Relaxed structures from a DFT study of interstitial O near the interface of amorphous HfO2 on amorphous SiO2

They can include metastable forms and reference structures, such as a clean host or a free molecule. Learned potentials proposed many of the starting structures, and made any amorphous part.

A periodic cell (Hf40O151Si35), relaxed in r2SCAN:
226
Lattice="11 0 0 0 11 0 0 0 24.3671" pbc="T T T"
O 7.169 3.892 0.046
Hf 8.014 7.376 0.107
Si 8.055 2.502 0.176
Hf 3.471 10.747 0.328
O 1.186 3.283 0.525
O 7.102 1.357 0.877
O 1.151 8.512 0.88
O 9.362 2.891 1.073
Hf 10.64 4.658 1.129
Hf 4.529 7.381 1.054
O 8.903 5.908 1.214
Hf 10.891 10.228 1.327
O 8.976 8.775 1.393
O 1.699 0.143 1.458
O 6.42 6.748 1.511
Hf 7.488 10.374 1.63
O 4.156 9.36 1.8
O 9.251 0.293 1.934
O 4.077 0.922 1.926
Hf 2.29 2.157 2.079
O 0.616 5.955 2.306
O 4.124 3.378 2.458
O 3.367 6.726 2.486
Hf 7.522 5.211 2.613
Hf 5.67 2.081 2.835
O 7.383 3.16 2.883
O 6.018 0.014 3.013
O 0.278 1.767 3.009
O 0.034 9.141 3.043
Hf 9.311 2.101 3.135
O 9.748 4.269 3.143
Hf 1.498 7.648 3.169
O 7.423 9.11 3.216
O 1.766 3.736 3.384
Hf 9.204 8.198 3.411
Hf 3.762 10.494 3.497
Hf 3.712 4.986 3.682
O 5.773 5.264 3.685
O 2.62 1.114 3.96
O 8.085 6.514 4.029
O 8.271 0.624 4.293
Hf 0.246 5.058 4.338
O 2.734 8.862 4.279
O 10.752 7.132 4.439
O 2.047 6.102 4.643
O 5.38 1.883 4.741
Hf 6.716 10.068 4.882
Hf 1.139 2.074 4.989
O 9.957 2.46 5.183
O 4.721 10.228 5.19
O 9.053 9.01 5.275
O 3.739 3.914 5.381
O 6.099 8.178 5.403
Hf 6.467 6.144 5.514
O 0.249 0.262 5.627
O 4.396 6.32 5.572
O 1.159 3.95 5.815
O 7.411 4.41 5.881
Hf 9.175 0.468 6.077
O 10.066 5.396 6.052
Hf 4.119 8.391 6.117
Hf 9.8 7.388 6.346
Hf 4.401 2.276 6.428
Hf 9.032 3.701 6.649
Hf 2.666 5.237 6.619
O 2.374 1.683 6.663
O 7.301 10.726 6.688
O 7.962 6.859 7.002
O 0.474 8.163 7.128
O 8.357 1.89 7.197
Hf 0.857 10.208 7.181
O 2.79 9.785 7.287
O 3.092 7.098 7.449
O 4.88 0.581 7.517
O 5.85 2.912 7.703
O 9.813 10.351 7.704
O 5.064 8.76 7.871
O 3.36 3.758 7.972
O 1.18 5.595 8.04
O 10.992 3.119 8.069
O 5.728 5.807 8.178
Hf 6.74 1.033 8.263
Hf 1.801 2.314 8.558
O 8.786 4.292 8.584
O 0.872 0.509 8.69
Hf 1.632 7.49 8.818
Hf 7.717 6.076 8.878
Hf 4.007 10.384 8.931
O 9.74 6.596 9.192
Hf 5.074 4.069 9.298
Hf 10.78 4.7 9.292
Hf 4.874 7.407 9.346
O 3.327 1.31 9.509
O 0.393 9.001 9.613
O 6.071 10.472 9.586
O 8.409 1.162 9.661
O 3.157 8.562 9.652
Hf 10.072 10.835 9.706
O 6.92 7.628 9.819
O 3.717 5.854 9.946
O 5.951 2.225 10.12
O 6.848 4.664 10.22
O 1.371 3.589 10.306
O 0.999 6.32 10.519
Hf 7.956 2.961 10.614
O 9.019 9.317 10.634
Hf 10.365 7.729 10.899
O 3.963 3.676 11.05
O 9.826 3.745 10.953
Hf 7.026 9.389 11.004
O 10.814 0.94 11.115
O 5.105 8.35 11.301
O 3.897 10.614 11.281
Hf 4.208 1.692 11.408
Hf 2.559 5.103 11.461
Hf 0.261 2.633 11.913
O 8.992 6.667 11.946
Si 4.174 9.33 12.217
O 7.315 10.912 12.195
O 2.358 1.882 12.33
O 7.834 2.455 12.482
O 0.311 8.059 12.576
O 5.41 1.584 12.957
O 1.065 4.371 12.966
O 3.497 5.94 12.985
O 7.265 8.237 13.006
O 2.929 8.704 13.034
Si 6.978 1.207 13.093
Si 8.409 7.099 13.365
O 5.21 9.757 13.427
Si 1.859 1.438 13.838
O 0.33 1.921 13.787
O 2.003 10.872 14.039
Si 0.056 7.702 14.12
O 9.69 4.173 14.227
O 7.747 5.893 14.208
Si 6.162 8.691 14.172
Si 4.343 6.046 14.342
O 9.454 7.867 14.35
Si 0.274 4.627 14.399
O 5.371 7.318 14.423
Si 2.342 9.365 14.408
O 7.41 0.921 14.636
O 5.104 4.619 14.556
O 0.428 6.213 14.579
O 2.822 2.184 14.88
O 1.005 8.678 14.983
Si 8.451 4.752 15.125
O 7.026 9.399 15.345
O 3.463 9.315 15.578
O 7.261 3.799 15.711
O 3.465 6.262 15.706
O 0.776 3.981 15.791
Si 7.678 10.855 15.801
Si 5.641 3.903 15.915
O 4.995 2.443 16.231
O 9.256 10.887 16.233
Si 3.441 2.006 16.358
O 9.22 5.379 16.401
O 0.37 1.504 16.719
O 3.144 0.524 16.909
Si 0.958 3.003 17.057
Si 4.204 6.175 17.149
Si 3.425 9.952 17.064
O 6.92 0.25 17.177
O 5.1 4.812 17.167
O 2.557 2.955 17.338
Si 10.135 0.663 17.364
O 5.288 7.354 17.406
O 4.808 9.879 17.828
Si 8.948 5.656 17.959
O 2.405 9.063 17.951
O 7.575 6.423 18.096
O 9.258 1.778 18.176
O 3.094 6.429 18.298
Si 6.259 10.296 18.286
O 0.22 3.48 18.432
O 10.167 6.524 18.539
Si 6.45 7.438 18.531
O 7.092 8.923 18.502
O 10.692 10.611 18.484
O 8.747 4.28 18.77
Si 9.76 3.064 19.026
Si 2.63 7.836 18.992
O 6.145 0.01 19.719
O 1.263 7.534 19.729
Si 10.713 7.219 19.877
O 5.914 7.018 20.004
Si 10.189 10.222 19.977
O 3.68 8.325 20.13
O 9.983 8.639 20.146
O 8.776 10.932 20.197
O 9.731 2.804 20.641
Si 7.332 0.34 20.748
O 7.263 1.936 20.923
Si 4.753 7.51 21.025
O 10.511 6.234 21.143
O 0.242 10.792 21.097
Si 8.42 2.829 21.604
O 3.965 6.268 21.701
O 7.851 4.31 21.87
O 5.431 8.51 22.105
O 7.171 10.514 22.121
Si 0.736 0.306 22.522
O 1.29 1.826 22.48
O 5.289 4.23 22.632
Si 10.717 6.63 22.701
O 1.097 7.542 22.748
O 2.684 4.093 22.773
Si 3.952 5.125 22.859
Si 6.018 9.756 22.931
Si 6.778 4.719 23.018
O 8.642 2.155 23.069
O 6.869 6.29 23.245
O 9.472 7.509 23.197
O 1.814 10.196 23.173
O 4.926 10.819 23.395
Si 2.054 2.82 23.543
O 10.606 0.421 23.732
O 10.86 5.346 23.662
Si 1.793 8.56 23.751
O 10.165 9.995 23.778
O 3.389 8.52 23.98
O 3.083 1.847 24.319
O 3.996 5.85 24.293
O 6.731 9.178 24.339

A periodic cell (Hf40O151Si35, charge -1, net moment 1 μB), relaxed in r2SCAN:
226
Lattice="11 0 0 0 11 0 0 0 24.3671" pbc="T T T"
Hf 8.064 7.395 0.024
O 7.172 3.899 0.054
Si 8.03 2.482 0.195
Hf 3.444 10.637 0.393
O 0.776 8.632 0.532
O 1.219 3.316 0.563
O 7.024 1.37 0.902
Hf 4.495 7.343 1.033
O 9.35 2.894 1.065
Hf 10.695 4.726 1.155
O 8.943 5.945 1.179
O 5.212 9.393 1.2
Hf 10.809 10.316 1.229
O 1.556 0.284 1.274
O 8.951 8.835 1.316
O 6.425 6.726 1.427
Hf 7.33 10.305 1.593
O 9.135 0.299 1.946
O 4.028 0.804 1.987
Hf 2.262 2.123 2.061
O 3.097 9.246 2.171
O 0.658 6.056 2.322
O 4.13 3.314 2.458
Hf 7.511 5.232 2.526
O 3.43 6.669 2.533
Hf 5.677 2.046 2.842
O 7.37 3.175 2.889
O 0.257 1.772 3.02
O 0.112 9.148 2.956
Hf 9.29 2.097 3.111
O 9.806 4.285 3.116
O 5.966 10.986 3.114
Hf 1.69 7.791 3.234
O 7.469 9.116 3.217
O 1.775 3.737 3.388
Hf 9.281 8.236 3.354
O 5.778 5.265 3.649
Hf 3.704 10.522 3.648
Hf 3.713 4.928 3.679
O 8.103 6.524 3.944
O 2.552 1.091 3.989
O 8.248 0.66 4.334
Hf 0.265 5.147 4.319
O 10.779 7.204 4.47
O 2.097 6.114 4.66
O 2.673 8.861 4.673
O 5.335 1.892 4.754
Hf 6.753 10.053 4.901
Hf 1.101 2.136 4.988
O 9.946 2.479 5.188
O 9.061 9.034 5.244
O 4.759 10.211 5.292
O 3.74 3.917 5.407
Hf 6.501 6.15 5.438
O 6.131 8.17 5.411
O 0.244 0.296 5.619
O 4.445 6.309 5.624
O 1.148 4.001 5.811
O 7.406 4.422 5.896
O 10.058 5.435 6.028
Hf 9.181 0.503 6.088
Hf 4.161 8.376 6.184
Hf 9.809 7.434 6.333
Hf 4.402 2.285 6.461
Hf 9.043 3.732 6.636
Hf 2.681 5.258 6.625
O 2.366 1.701 6.663
O 7.319 10.735 6.72
O 7.971 6.867 6.992
O 0.484 8.183 7.15
Hf 0.883 10.223 7.144
O 8.367 1.92 7.215
O 2.793 9.783 7.408
O 3.142 7.087 7.517
O 4.876 0.599 7.569
O 5.86 2.923 7.728
O 9.839 10.339 7.693
O 5.089 8.78 7.949
O 3.364 3.762 7.993
O 1.184 5.627 8.045
O 0.012 3.141 8.071
O 5.724 5.806 8.239
Hf 6.752 1.034 8.272
Hf 1.806 2.316 8.562
O 8.808 4.313 8.578
O 0.866 0.518 8.668
Hf 1.644 7.522 8.831
Hf 7.718 6.08 8.863
Hf 4.017 10.384 8.986
O 9.741 6.607 9.216
Hf 5.082 4.075 9.324
Hf 10.794 4.723 9.29
Hf 4.88 7.399 9.386
O 3.315 1.317 9.547
O 6.101 10.49 9.617
O 8.423 1.159 9.666
O 3.165 8.55 9.724
O 0.401 9.014 9.655
Hf 10.097 10.825 9.693
O 6.938 7.621 9.842
O 3.726 5.843 9.984
O 5.954 2.228 10.149
O 6.872 4.656 10.23
O 1.38 3.603 10.316
O 1.007 6.331 10.528
Hf 7.971 2.958 10.612
O 9.032 9.32 10.644
Hf 10.365 7.727 10.909
O 9.835 3.752 10.952
Hf 7.043 9.387 11.004
O 10.834 0.946 11.101
O 3.971 3.681 11.089
O 5.125 8.352 11.329
O 3.917 10.621 11.305
Hf 4.22 1.704 11.427
Hf 2.558 5.108 11.472
Hf 0.265 2.639 11.902
O 9 6.649 11.961
Si 4.18 9.328 12.23
O 7.323 10.895 12.221
O 2.358 1.881 12.342
O 7.851 2.448 12.48
O 0.303 8.041 12.599
O 5.425 1.585 12.978
O 1.06 4.372 12.978
O 3.494 5.951 13.002
O 7.26 8.214 13.008
O 2.914 8.709 13.019
Si 6.992 1.204 13.095
Si 8.4 7.076 13.369
O 5.202 9.746 13.455
Si 1.836 1.431 13.837
O 0.316 1.938 13.786
O 1.931 10.86 14.021
Si 0.037 7.68 14.136
O 9.681 4.154 14.238
O 7.732 5.867 14.205
Si 6.167 8.679 14.175
Si 0.264 4.61 14.407
Si 4.342 6.041 14.355
O 9.436 7.843 14.367
Si 2.302 9.359 14.385
O 5.376 7.308 14.451
O 7.439 0.924 14.633
O 5.091 4.605 14.561
O 0.408 6.195 14.604
O 2.809 2.148 14.89
O 0.986 8.659 14.994
Si 8.435 4.728 15.125
O 7.058 9.385 15.331
O 3.428 9.325 15.543
O 7.246 3.772 15.707
O 3.46 6.248 15.716
O 0.772 3.973 15.802
Si 7.715 10.84 15.775
Si 5.628 3.878 15.914
O 4.985 2.415 16.228
O 9.293 10.882 16.204
Si 3.429 1.984 16.368
O 9.189 5.358 16.406
O 0.386 1.499 16.722
O 3.121 0.512 16.935
Si 3.409 9.936 17.035
O 6.964 0.225 17.15
Si 0.961 2.999 17.07
O 5.089 4.782 17.17
Si 4.189 6.142 17.163
O 2.562 2.954 17.341
Si 10.145 0.658 17.357
O 5.264 7.321 17.442
O 4.831 9.845 17.709
O 2.417 9.034 17.931
Si 8.93 5.648 17.963
O 7.556 6.413 18.109
O 9.266 1.786 18.154
Si 6.247 10.29 18.234
O 3.06 6.384 18.294
O 0.228 3.473 18.446
O 10.144 6.543 18.505
O 7.046 8.914 18.55
O 10.68 10.6 18.471
Si 6.427 7.418 18.562
O 8.758 4.278 18.791
Si 9.765 3.054 19.038
Si 2.611 7.805 18.976
O 6.071 0.109 19.598
O 1.228 7.539 19.687
Si 10.681 7.225 19.856
O 5.904 6.973 20.031
Si 10.143 10.234 19.965
O 3.668 8.273 20.11
O 9.953 8.643 20.137
O 8.697 10.914 20.09
Si 7.266 0.381 20.635
O 9.738 2.768 20.648
O 7.262 1.968 20.868
Si 4.716 7.45 21.031
O 10.478 6.207 21.096
O 0.151 10.843 21.081
Si 8.427 2.793 21.617
O 3.929 6.196 21.68
O 7.893 4.284 21.89
O 7.032 10.53 21.962
O 5.348 8.452 22.13
Si 0.586 0.225 22.595
O 1.131 1.769 22.633
O 5.317 4.206 22.605
Si 10.752 6.624 22.646
O 1.153 7.499 22.576
O 2.693 4.003 22.766
Si 3.947 5.051 22.843
Si 5.952 9.762 22.85
Si 6.798 4.709 23.01
O 1.852 10.181 23.011
O 8.591 2.092 23.079
O 9.531 7.553 23.13
O 6.908 6.283 23.19
O 4.823 10.771 23.34
Si 2.036 2.752 23.577
Si 1.706 8.597 23.602
O 10.896 5.377 23.653
O 10.466 10.911 23.689
O 3.254 8.469 24.073
O 6.923 9.23 24.108
O 3.111 1.822 24.345
O 4.019 5.799 24.27

A periodic cell (Hf40O151Si35, charge -1, net moment 1 μB), relaxed in r2SCAN:
226
Lattice="11 0 0 0 11 0 0 0 24.3671" pbc="T T T"
Hf 8.05 7.415 0.001
O 7.158 3.921 0.074
Si 7.982 2.474 0.193
Hf 3.42 10.612 0.409
O 0.611 8.674 0.481
O 1.203 3.328 0.612
O 6.949 1.377 0.878
O 9.314 2.875 1.058
Hf 10.656 4.72 1.141
Hf 4.51 7.424 1.086
O 1.507 0.341 1.183
O 8.939 5.969 1.202
Hf 10.748 10.371 1.246
O 8.859 8.843 1.322
O 6.422 6.729 1.443
O 5.035 9.435 1.465
Hf 7.169 10.265 1.562
O 9.026 0.295 1.948
O 3.993 0.827 1.982
Hf 2.231 2.075 2.056
O 0.679 5.986 2.342
O 2.67 9.297 2.253
O 4.045 3.349 2.494
Hf 7.485 5.232 2.496
O 3.443 6.737 2.597
Hf 5.63 2.083 2.838
O 7.342 3.173 2.879
O 0.212 1.663 3.004
O 10.998 9.165 2.965
O 5.98 0.076 3.149
Hf 9.245 2.055 3.096
O 9.786 4.251 3.111
O 7.388 9.119 3.228
Hf 1.637 7.857 3.268
Hf 9.204 8.248 3.33
Hf 3.747 10.409 3.516
O 1.688 3.639 3.565
Hf 3.721 4.978 3.705
O 5.759 5.261 3.66
O 8.07 6.508 3.947
O 2.545 0.974 3.959
Hf 0.234 5.122 4.287
O 8.246 0.652 4.375
O 10.733 7.183 4.435
O 2.074 6.044 4.733
O 2.684 8.783 4.739
O 5.358 1.963 4.77
Hf 6.739 10.085 4.902
Hf 1.091 1.981 4.957
O 9.972 2.448 5.194
O 9.032 9.025 5.251
O 4.74 10.206 5.257
O 3.731 3.936 5.437
Hf 6.521 6.16 5.433
O 6.147 8.181 5.458
O 0.23 0.202 5.619
O 4.448 6.329 5.62
O 1.183 3.924 5.849
O 7.4 4.417 5.888
O 10.102 5.394 6.026
Hf 9.177 0.469 6.111
Hf 4.188 8.401 6.19
Hf 9.823 7.428 6.296
Hf 4.414 2.283 6.455
O 2.377 1.661 6.647
Hf 9.033 3.711 6.613
Hf 2.761 5.316 6.649
O 7.311 10.736 6.742
O 8.005 6.838 6.981
O 0.49 8.168 7.137
O 8.394 1.907 7.24
Hf 0.867 10.205 7.193
O 2.769 9.756 7.482
O 4.874 0.597 7.582
O 3.234 7.092 7.586
O 5.874 2.916 7.735
O 9.826 10.305 7.722
O 0.091 3.23 7.901
O 3.382 3.756 8.002
O 1.219 5.663 8.012
O 5.106 8.814 7.978
O 5.744 5.798 8.23
Hf 6.754 1.031 8.28
Hf 1.845 2.314 8.54
O 8.847 4.309 8.554
O 0.805 0.579 8.665
Hf 1.675 7.551 8.828
Hf 7.737 6.072 8.855
Hf 4.038 10.376 9.013
Hf 10.82 4.748 9.249
O 9.76 6.6 9.22
Hf 5.098 4.07 9.33
Hf 4.896 7.395 9.376
O 3.308 1.312 9.551
O 0.42 9.028 9.642
O 6.124 10.504 9.639
O 8.433 1.163 9.68
Hf 10.082 10.834 9.716
O 6.961 7.621 9.825
O 3.185 8.54 9.77
O 3.764 5.826 9.993
O 5.958 2.232 10.164
O 6.898 4.652 10.223
O 1.376 3.593 10.268
O 1.028 6.329 10.495
Hf 7.983 2.956 10.623
O 9.048 9.31 10.659
O 9.858 3.742 10.908
Hf 10.381 7.724 10.902
Hf 7.057 9.378 11.014
O 10.829 0.923 11.141
O 3.969 3.671 11.091
O 5.151 8.346 11.325
O 3.936 10.62 11.305
Hf 4.231 1.701 11.436
Hf 2.571 5.108 11.466
Hf 0.28 2.637 11.884
O 9.014 6.647 11.948
Si 4.196 9.318 12.223
O 7.348 10.893 12.224
O 2.36 1.879 12.336
O 7.865 2.449 12.489
O 0.332 8.005 12.588
O 5.441 1.579 12.98
O 1.061 4.375 12.959
O 3.504 5.955 12.987
O 7.273 8.208 13.005
O 2.923 8.713 13.006
Si 7.009 1.198 13.101
Si 8.414 7.069 13.36
O 5.22 9.739 13.445
Si 1.831 1.431 13.832
O 0.319 1.962 13.779
O 1.897 10.855 13.997
Si 0.054 7.66 14.129
O 9.68 4.153 14.233
O 7.737 5.864 14.192
Si 6.18 8.673 14.174
Si 4.346 6.041 14.346
Si 0.266 4.593 14.4
O 5.384 7.305 14.447
O 9.454 7.835 14.352
Si 2.301 9.364 14.367
O 7.449 0.919 14.639
O 5.09 4.602 14.55
O 0.419 6.178 14.605
O 2.813 2.132 14.885
O 0.999 8.646 14.981
Si 8.436 4.729 15.123
O 7.072 9.378 15.327
O 3.432 9.35 15.517
O 7.242 3.778 15.705
O 3.451 6.249 15.695
O 0.77 3.958 15.796
Si 7.726 10.832 15.78
Si 5.622 3.878 15.908
O 4.982 2.414 16.223
O 9.302 10.878 16.21
Si 3.426 1.983 16.369
O 9.19 5.365 16.401
O 0.385 1.495 16.733
O 3.113 0.514 16.942
Si 3.406 9.937 17.018
Si 0.955 2.997 17.076
O 6.973 0.213 17.153
O 5.068 4.781 17.157
Si 4.159 6.135 17.152
O 2.558 2.957 17.337
Si 10.14 0.66 17.371
O 5.222 7.32 17.449
O 4.833 9.842 17.675
O 2.41 9.024 17.896
Si 8.905 5.661 17.955
O 7.51 6.395 18.07
O 9.257 1.795 18.152
Si 6.239 10.28 18.229
O 3.012 6.367 18.265
O 0.217 3.477 18.448
O 10.089 6.587 18.508
O 10.664 10.608 18.494
Si 6.398 7.406 18.559
O 7.026 8.898 18.551
O 8.748 4.291 18.783
Si 2.585 7.796 18.947
Si 9.75 3.064 19.04
O 6.04 0.106 19.583
O 1.2 7.558 19.66
Si 10.656 7.246 19.859
O 5.886 6.958 20.03
Si 10.117 10.257 19.991
O 3.653 8.254 20.071
O 8.658 10.917 20.088
O 9.943 8.664 20.174
Si 7.226 0.386 20.631
O 9.699 2.783 20.649
O 7.223 1.975 20.849
Si 4.685 7.439 21.017
O 10.479 6.208 21.085
O 0.106 10.896 21.102
Si 8.379 2.803 21.61
O 3.897 6.192 21.672
O 7.838 4.289 21.888
O 6.976 10.539 21.954
O 5.287 8.456 22.112
Si 0.549 0.262 22.622
Si 10.742 6.619 22.64
O 1.149 7.485 22.596
O 1.118 1.8 22.665
O 5.272 4.22 22.651
O 2.653 4.055 22.815
Si 5.925 9.74 22.85
Si 3.916 5.096 22.883
Si 6.76 4.72 23.025
O 1.801 10.188 23.004
O 8.533 2.099 23.071
O 9.514 7.545 23.107
O 6.88 6.293 23.194
O 4.805 10.739 23.381
Si 2.026 2.78 23.609
O 10.864 5.363 23.643
Si 1.629 8.621 23.624
O 10.411 10.973 23.703
O 6.889 9.184 24.077
O 3.165 8.503 24.161
O 4.01 5.88 24.284
O 3.118 1.866 24.364

A periodic cell (Hf40O151Si35, charge +1, net moment 1 μB), relaxed in r2SCAN:
226
Lattice="11 0 0 0 11 0 0 0 24.3671" pbc="T T T"
Hf 8.101 7.385 0.006
O 3.028 1.719 0.061
Hf 3.624 10.743 0.34
O 7.46 1.097 0.37
O 1.2 3.231 0.599
O 0.877 8.48 0.805
O 9.416 2.829 1.097
Hf 10.599 4.623 1.095
O 8.908 5.86 1.108
Hf 4.573 7.312 1.093
O 5.219 9.509 1.289
O 6.487 6.763 1.45
O 8.997 8.813 1.426
Hf 10.824 10.182 1.42
Hf 7.473 10.39 1.492
O 1.78 10.894 1.77
O 9.25 0.274 2.131
O 4.023 0.809 2.134
Hf 2.207 2.077 2.141
O 0.54 5.808 2.381
O 4.337 9.14 2.395
Hf 7.566 5.2 2.534
O 3.272 6.688 2.477
O 3.831 3.388 2.588
O 6.347 0.402 2.834
O 7.232 3.112 2.753
O 0.2 1.668 3.008
Hf 5.484 2.155 3.057
O 9.493 4.341 3.105
Hf 9.127 2.127 3.174
O 0.023 9.046 3.151
Hf 1.348 7.448 3.266
O 7.438 9.325 3.338
O 1.23 3.437 3.439
Hf 9.124 8.293 3.542
O 5.768 5.269 3.596
Hf 3.119 10.421 3.582
Hf 3.79 5.118 3.742
O 7.991 6.598 3.955
O 2.506 1.231 4.115
O 2.507 8.699 4.434
O 8.283 0.797 4.485
Hf 0.011 4.908 4.462
O 10.622 7.001 4.532
O 1.959 5.927 4.633
Hf 6.431 10.393 4.758
O 5.484 1.726 4.94
O 4.424 10.322 5.042
O 9.995 2.833 5.059
Hf 1.013 2.075 5.198
O 5.976 8.35 5.319
O 3.75 3.876 5.354
Hf 6.488 6.296 5.43
O 9.174 9 5.447
O 4.391 6.354 5.484
O 0.137 0.281 5.844
O 7.303 4.469 5.81
O 1.183 3.951 5.909
Hf 4.077 8.456 6.12
Hf 9.055 0.075 6.182
O 9.974 5.312 6.237
Hf 4.347 2.297 6.529
Hf 9.814 7.307 6.541
Hf 2.669 5.213 6.622
Hf 8.825 3.618 6.652
O 7.109 10.644 6.65
O 2.334 1.698 6.768
O 7.849 6.899 6.962
O 0.547 8.112 7.143
O 8.393 1.732 7.165
O 2.747 9.843 7.336
O 3.122 7.088 7.421
Hf 0.794 10.145 7.403
O 4.841 0.602 7.548
O 5.883 2.922 7.729
O 5.032 8.792 7.874
O 9.722 10.212 7.895
O 3.384 3.752 7.986
O 1.216 5.551 8.04
O 10.949 3.082 8.086
O 5.684 5.814 8.214
Hf 6.715 1.038 8.272
Hf 1.759 2.315 8.649
O 8.688 4.263 8.594
O 0.777 0.546 8.832
Hf 1.694 7.432 8.838
Hf 7.664 6.097 8.859
O 9.733 6.658 8.933
Hf 3.996 10.403 8.98
Hf 10.734 4.693 9.223
Hf 5.052 4.094 9.329
Hf 4.862 7.432 9.34
O 3.31 1.324 9.55
O 0.459 8.982 9.552
O 6.072 10.5 9.582
O 8.379 1.24 9.68
O 3.16 8.587 9.662
O 6.917 7.671 9.774
Hf 9.975 10.953 9.827
O 3.62 5.92 9.931
O 5.925 2.265 10.143
O 1.334 3.608 10.312
O 6.801 4.734 10.26
O 0.921 6.289 10.479
Hf 7.925 3.047 10.627
O 9.026 9.338 10.647
Hf 10.375 7.749 10.806
O 9.807 3.804 10.931
Hf 7.02 9.396 11.003
O 3.946 3.721 11.064
O 10.741 0.966 11.277
O 5.099 8.367 11.283
O 3.926 10.645 11.299
Hf 4.21 1.726 11.451
Hf 2.535 5.133 11.484
O 8.958 6.65 11.757
Hf 0.224 2.703 11.955
O 7.338 10.947 12.142
Si 4.185 9.344 12.223
O 2.341 1.94 12.32
O 7.851 2.499 12.482
O 0.307 8.027 12.486
O 7.257 8.206 12.906
O 5.447 1.591 12.97
O 1.069 4.43 12.956
O 3.502 5.962 12.999
O 2.917 8.736 13.007
Si 7.024 1.224 13.078
Si 8.394 7.041 13.202
O 5.246 9.743 13.418
Si 1.87 1.491 13.84
O 0.353 2.01 13.83
O 7.727 5.824 14.015
Si 0.044 7.709 14.043
O 2.004 10.92 13.99
Si 6.215 8.668 14.134
O 9.732 4.228 14.248
O 9.432 7.793 14.201
Si 0.312 4.68 14.412
Si 4.365 6.053 14.355
O 5.42 7.309 14.42
Si 2.301 9.407 14.366
O 7.541 0.892 14.577
O 5.108 4.616 14.554
O 0.486 6.265 14.579
O 2.886 2.204 14.854
O 0.924 8.757 14.887
Si 8.444 4.814 15.071
O 7.151 9.355 15.256
O 3.405 9.316 15.539
O 7.296 3.83 15.678
O 3.525 6.294 15.734
Si 7.818 10.802 15.721
O 0.843 4.017 15.772
Si 5.68 3.911 15.908
O 5.06 2.439 16.217
O 9.395 10.807 16.172
Si 3.502 2.014 16.336
O 9.109 5.613 16.311
O 0.475 1.488 16.667
O 3.175 0.538 16.878
Si 1.033 3.001 17.009
Si 3.448 9.965 17.018
O 7.041 0.203 17.067
O 5.156 4.819 17.166
Si 4.264 6.185 17.179
Si 10.237 0.634 17.305
O 2.627 2.976 17.308
O 5.358 7.345 17.483
O 4.882 9.889 17.675
Si 8.965 5.72 17.912
O 9.295 1.77 17.998
O 2.473 9.086 17.956
Si 6.291 10.362 18.199
O 0.257 3.49 18.343
O 3.133 6.44 18.31
O 7.669 6.529 18.293
O 8.748 4.256 18.544
O 10.252 6.463 18.525
O 10.786 10.666 18.509
Si 6.474 7.487 18.65
O 7.049 8.998 18.641
Si 9.772 3.065 18.84
Si 2.66 7.851 18.991
O 6.17 0.297 19.498
O 1.277 7.587 19.708
Si 10.737 7.232 19.849
Si 10.201 10.238 19.972
O 5.922 7.027 20.109
O 9.968 8.644 20.064
O 8.786 10.978 20.079
O 3.69 8.309 20.162
O 9.761 2.793 20.436
Si 7.324 0.347 20.615
O 7.335 1.858 21.143
Si 4.693 7.433 21.078
O 10.577 6.28 21.153
O 0.146 10.725 21.226
Si 8.57 2.827 21.515
O 7.908 4.283 21.712
O 3.895 6.151 21.672
O 7.026 10.251 21.741
O 5.246 8.35 22.302
O 1.168 1.725 22.649
O 5.357 4.216 22.611
Si 0.606 0.188 22.699
Si 10.846 6.655 22.704
O 1.267 7.518 22.752
Si 6.036 9.66 22.825
O 9.13 2.311 22.949
O 2.757 3.95 22.862
Si 6.886 4.649 22.914
Si 3.987 5.043 22.861
O 7.032 6.215 23.191
O 9.657 7.608 23.222
O 1.888 10.18 23.226
O 4.988 10.776 23.336
Si 2.02 2.724 23.61
O 10.952 5.36 23.667
Si 1.762 8.587 23.826
O 10.595 10.918 23.921
O 7.008 9.191 24.08
O 7.321 3.743 24.233
Si 8.297 2.409 24.344
O 4.062 5.837 24.271
O 3.303 8.592 24.349
